Relaxed structures from a DFT study of In on Si's site at the intrinsic stacking fault on (111) in Si (Fd-3m)

They can include metastable forms, forms that only their symmetry keeps from distorting, and reference structures, such as a clean host or a free molecule. Many lattices were held, and may come from another functional. Learned potentials proposed many of the starting structures, and made any amorphous part.

A periodic cell with the fault and a point defect at one site (1 In and 191 Si atoms), relaxed in r2SCAN:
192
Lattice="11.54 -6.6626 0 0 13.3252 0 0 0 25.1684" pbc="T T T"
Si 5.777 -3.334 2.333
Si 9.609 -3.296 2.338
In 0 0.001 2.32
Si 3.881 -0.01 2.339
Si 7.694 0.001 2.329
Si 5.763 3.328 2.334
Si 9.591 3.308 2.338
Si 1.932 3.367 2.338
Si 0 6.671 2.334
Si 3.847 6.663 2.329
Si 7.659 6.653 2.338
Si 1.95 9.971 2.338
Si 7.701 -4.445 3.119
Si 5.796 -1.116 3.118
Si 9.61 -1.085 3.118
Si 3.839 2.217 3.12
Si 7.675 2.202 3.118
Si 5.745 5.547 3.118
Si 1.931 5.578 3.118
Si 0 8.893 3.119
Si 3.865 8.865 3.118
Si 2.054 -1.185 3.181
Si 0 2.373 3.181
Si 9.486 5.477 3.181
Si 7.694 -4.441 5.474
Si 1.954 -1.128 5.504
Si 5.771 -1.112 5.476
Si 9.618 -1.107 5.476
Si 3.847 2.222 5.475
Si 7.69 2.222 5.476
Si 0 2.257 5.504
Si 9.586 5.535 5.504
Si 1.922 5.556 5.476
Si 5.769 5.55 5.476
Si 0 8.884 5.475
Si 3.85 8.884 5.476
Si 9.618 -5.553 6.256
Si 3.864 -2.23 6.296
Si 7.696 -2.22 6.261
Si 1.922 1.11 6.256
Si 5.769 1.109 6.262
Si 9.615 1.113 6.262
Si 3.844 4.443 6.262
Si 7.676 4.432 6.295
Si 0 4.462 6.295
Si 1.925 7.776 6.262
Si 5.771 7.772 6.261
Si 0 11.106 6.256
Si 9.616 -5.551 8.609
Si 3.863 -2.229 8.637
Si 7.696 -2.221 8.615
Si 1.924 1.112 8.609
Si 5.768 1.109 8.615
Si 9.616 1.114 8.615
Si 3.844 4.442 8.615
Si 7.678 4.434 8.637
Si 0 4.46 8.637
Si 1.924 7.776 8.615
Si 5.772 7.772 8.615
Si 0 11.104 8.609
Si 5.782 -3.337 9.419
Si 9.619 -3.33 9.406
Si 0 0 9.4
Si 3.846 -0.001 9.406
Si 7.693 0.001 9.405
Si 1.922 3.332 9.406
Si 5.758 3.325 9.419
Si 9.616 3.333 9.406
Si 0 6.677 9.419
Si 3.847 6.664 9.405
Si 7.694 6.662 9.406
Si 1.925 9.996 9.406
Si 5.775 -3.333 11.784
Si 9.616 -3.331 11.774
Si 0 0.001 11.77
Si 3.846 0.002 11.774
Si 7.693 0.001 11.774
Si 1.924 3.332 11.775
Si 5.765 3.329 11.784
Si 9.618 3.332 11.775
Si 0 6.67 11.784
Si 3.847 6.664 11.774
Si 7.694 6.664 11.774
Si 1.922 9.995 11.774
Si 9.618 -5.552 12.569
Si 3.847 -2.22 12.564
Si 7.696 -2.219 12.572
Si 1.922 1.111 12.569
Si 5.77 1.108 12.572
Si 9.614 1.113 12.573
Si 0 4.443 12.565
Si 3.844 4.444 12.573
Si 7.693 4.443 12.565
Si 1.926 7.776 12.573
Si 5.77 7.771 12.572
Si 0 11.106 12.569
Si 9.617 -5.551 14.938
Si 3.844 -2.218 14.932
Si 7.694 -2.218 14.94
Si 1.923 1.112 14.938
Si 5.771 1.111 14.94
Si 9.615 1.112 14.94
Si 0 4.44 14.932
Si 3.846 4.444 14.94
Si 7.696 4.444 14.932
Si 1.924 7.774 14.94
Si 5.769 7.773 14.94
Si 0 11.107 14.938
Si 5.766 -3.328 15.721
Si 9.617 -3.33 15.726
Si 0 0.002 15.73
Si 3.846 0.001 15.726
Si 7.693 0.001 15.732
Si 1.923 3.333 15.727
Si 5.774 3.335 15.721
Si 9.616 3.333 15.727
Si 0 6.659 15.722
Si 3.847 6.664 15.732
Si 7.693 6.663 15.726
Si 1.924 9.996 15.726
Si 5.762 -3.326 18.069
Si 9.616 -3.33 18.077
Si 0 0.002 18.082
Si 3.847 0.002 18.077
Si 7.693 0.002 18.083
Si 1.924 3.333 18.077
Si 5.777 3.337 18.07
Si 9.617 3.332 18.077
Si 0 6.655 18.07
Si 3.846 6.664 18.083
Si 7.693 6.665 18.077
Si 1.923 9.995 18.077
Si 7.683 -4.435 18.846
Si 3.856 2.228 18.846
Si 0 8.874 18.847
Si 1.925 -1.11 18.864
Si 5.769 -1.109 18.865
Si 9.616 -1.11 18.865
Si 0 2.224 18.864
Si 7.694 2.223 18.865
Si 1.923 5.552 18.865
Si 5.771 5.554 18.865
Si 9.615 5.553 18.864
Si 3.845 8.886 18.865
Si 7.679 -4.432 21.192
Si 1.923 -1.109 21.216
Si 5.769 -1.108 21.22
Si 9.616 -1.11 21.22
Si 0 2.222 21.216
Si 3.861 2.231 21.192
Si 7.694 2.223 21.22
Si 1.923 5.552 21.22
Si 5.77 5.555 21.22
Si 9.617 5.553 21.216
Si 0 8.868 21.193
Si 3.845 8.885 21.22
Si 9.593 -5.538 21.973
Si 3.846 -2.219 22.005
Si 7.692 -2.22 22.003
Si 1.946 1.125 21.973
Si 5.77 1.114 22.003
Si 9.618 1.111 22.003
Si -0.001 4.442 22.005
Si 3.848 4.442 22.003
Si 7.694 4.444 22.005
Si 1.922 7.773 22.003
Si 5.77 7.776 22.003
Si 0 11.079 21.973
Si 9.606 -5.545 24.312
Si 1.934 1.118 24.313
Si 0 11.093 24.312
Si 3.848 -2.221 24.361
Si 7.699 -2.223 24.36
Si 5.764 1.109 24.36
Si 9.617 1.118 24.36
Si 0 4.445 24.361
Si 3.841 4.44 24.36
Si 7.692 4.442 24.361
Si 1.923 7.78 24.36
Si 5.775 7.771 24.359
Si 0 0.001 24.977
Si 5.774 -3.332 25.146
Si 9.621 -3.337 25.147
Si 3.839 -0.001 25.147
Si 7.693 0.001 25.142
Si 1.918 3.327 25.147
Si 5.766 3.331 25.146
Si 9.619 3.34 25.147
Si 0 6.668 25.146
Si 3.847 6.664 25.142
Si 7.701 6.663 25.147
Si 1.921 10.003 25.147

A periodic cell with the fault and a point defect at one site (1 In and 191 Si atoms), relaxed in r2SCAN:
192
Lattice="11.54 -6.6626 0 0 13.3252 0 0 0 25.1684" pbc="T T T"
Si 5.767 -3.329 2.333
Si 9.619 -3.338 2.333
Si 3.84 0.002 2.333
Si 7.694 0.001 2.336
Si 1.921 3.325 2.333
Si 5.774 3.334 2.333
Si 9.622 3.337 2.333
Si 0 6.659 2.333
Si 3.847 6.663 2.336
Si 7.701 6.665 2.333
Si 1.918 10 2.333
Si 0 0 2.499
Si 7.692 -4.44 3.119
Si 5.765 -1.107 3.119
Si 9.617 -1.116 3.12
Si 3.849 2.223 3.119
Si 7.699 2.224 3.119
Si 1.924 5.547 3.119
Si 5.775 5.556 3.12
Si 0 8.881 3.119
Si 3.842 8.887 3.119
Si 1.934 -1.116 3.166
Si 0 2.233 3.166
Si 9.607 5.547 3.166
Si 7.694 -4.441 5.475
Si 1.945 -1.122 5.506
Si 5.77 -1.111 5.476
Si 9.618 -1.109 5.476
Si 0 2.247 5.506
Si 3.846 2.222 5.475
Si 7.692 2.223 5.476
Si 9.595 5.54 5.506
Si 1.922 5.554 5.476
Si 5.77 5.552 5.476
Si 0 8.885 5.475
Si 3.848 8.885 5.476
Si 9.616 -5.551 6.263
Si 3.861 -2.228 6.285
Si 7.694 -2.22 6.259
Si 1.923 1.111 6.263
Si 5.769 1.11 6.26
Si 9.616 1.112 6.26
Si 3.845 4.443 6.26
Si 7.679 4.435 6.285
Si 0 4.459 6.285
Si 1.924 7.775 6.26
Si 5.77 7.773 6.259
Si 0 11.105 6.263
Si 9.615 -5.55 8.614
Si 3.856 -2.225 8.63
Si 7.694 -2.22 8.613
Si 1.924 1.113 8.614
Si 5.769 1.111 8.613
Si 9.616 1.112 8.613
Si 3.845 4.443 8.613
Si 7.683 4.438 8.63
Si 0 4.454 8.63
Si 1.923 7.775 8.613
Si 5.77 7.774 8.613
Si -0.001 11.104 8.614
Si 5.777 -3.334 9.413
Si 9.616 -3.329 9.405
Si -0.001 0.001 9.402
Si 3.847 0.001 9.405
Si 7.693 0.001 9.403
Si 1.923 3.334 9.405
Si 5.762 3.328 9.413
Si 9.615 3.332 9.405
Si -0.001 6.672 9.413
Si 3.846 6.664 9.403
Si 7.692 6.663 9.405
Si 1.924 9.995 9.405
Si 5.772 -3.332 11.779
Si 9.615 -3.331 11.773
Si 0 0.001 11.771
Si 3.846 0.003 11.773
Si 7.693 0.001 11.772
Si 1.924 3.332 11.773
Si 5.766 3.331 11.779
Si 9.617 3.332 11.773
Si -0.001 6.668 11.779
Si 3.846 6.664 11.772
Si 7.693 6.665 11.773
Si 1.922 9.994 11.773
Si 9.617 -5.551 12.568
Si 3.845 -2.219 12.562
Si 7.694 -2.219 12.57
Si 1.922 1.111 12.568
Si 5.77 1.11 12.57
Si 9.614 1.112 12.57
Si -0.001 4.442 12.563
Si 3.845 4.444 12.57
Si 7.693 4.443 12.563
Si 1.924 7.775 12.57
Si 5.769 7.772 12.57
Si -0.001 11.106 12.568
Si 9.617 -5.552 14.937
Si 3.842 -2.218 14.928
Si 7.693 -2.219 14.938
Si 1.922 1.111 14.937
Si 5.77 1.111 14.938
Si 9.616 1.111 14.938
Si 0 4.438 14.929
Si 3.846 4.443 14.938
Si 7.697 4.445 14.929
Si 1.924 7.774 14.938
Si 5.769 7.774 14.938
Si 0 11.106 14.937
Si 5.763 -3.327 15.717
Si 9.617 -3.33 15.725
Si 0 0.001 15.731
Si 3.846 0 15.725
Si 7.693 0.001 15.729
Si 1.922 3.332 15.725
Si 5.776 3.336 15.717
Si 9.616 3.333 15.726
Si 0 6.656 15.717
Si 3.846 6.664 15.729
Si 7.693 6.663 15.725
Si 1.923 9.996 15.725
Si 5.758 -3.324 18.064
Si 9.616 -3.332 18.076
Si 0 0.001 18.084
Si 3.846 0.002 18.077
Si 7.693 0.001 18.081
Si 1.924 3.331 18.077
Si 5.782 3.339 18.064
Si 9.618 3.332 18.077
Si 0 6.65 18.064
Si 3.847 6.663 18.081
Si 7.694 6.664 18.076
Si 1.922 9.994 18.077
Si 7.678 -4.433 18.839
Si 3.862 2.23 18.839
Si 0 8.866 18.839
Si 1.924 -1.11 18.869
Si 5.768 -1.108 18.863
Si 9.616 -1.113 18.863
Si 0 2.222 18.869
Si 7.696 2.222 18.863
Si 1.924 5.55 18.863
Si 5.772 5.554 18.863
Si 9.616 5.552 18.869
Si 3.844 8.885 18.863
Si 7.676 -4.431 21.182
Si 1.923 -1.109 21.224
Si 5.769 -1.108 21.218
Si 9.616 -1.112 21.218
Si 0 2.22 21.224
Si 3.864 2.231 21.182
Si 7.696 2.221 21.218
Si 1.925 5.551 21.218
Si 5.771 5.554 21.218
Si 9.618 5.553 21.224
Si 0 8.864 21.183
Si 3.845 8.884 21.218
Si 9.586 -5.534 21.976
Si 3.847 -2.221 22.006
Si 7.691 -2.221 22.003
Si 1.954 1.129 21.976
Si 5.771 1.113 22.003
Si 9.619 1.109 22.003
Si 0 4.442 22.006
Si 3.849 4.442 22.003
Si 7.694 4.442 22.006
Si 1.922 7.771 22.003
Si 5.769 7.776 22.003
Si 0 11.069 21.976
Si 9.486 -5.476 24.298
Si 2.055 1.187 24.298
Si 0 10.953 24.298
Si 3.839 -2.216 24.36
Si 7.676 -2.202 24.361
Si 5.796 1.116 24.361
Si 9.61 1.086 24.361
Si 0 4.433 24.361
Si 7.701 4.446 24.361
Si 3.865 4.461 24.361
Si 1.932 7.748 24.361
Si 5.746 7.78 24.361
Si 5.764 -3.327 25.145
Si 9.59 -3.307 25.142
Si 3.881 0.011 25.141
Si 7.694 0 25.148
Si 5.777 3.335 25.145
Si 9.609 3.297 25.141
Si 1.95 3.356 25.141
Si 0.001 6.655 25.145
Si 3.848 6.663 25.148
Si 7.66 6.674 25.142
Si 1.931 9.959 25.142
In 0.001 0 25.156
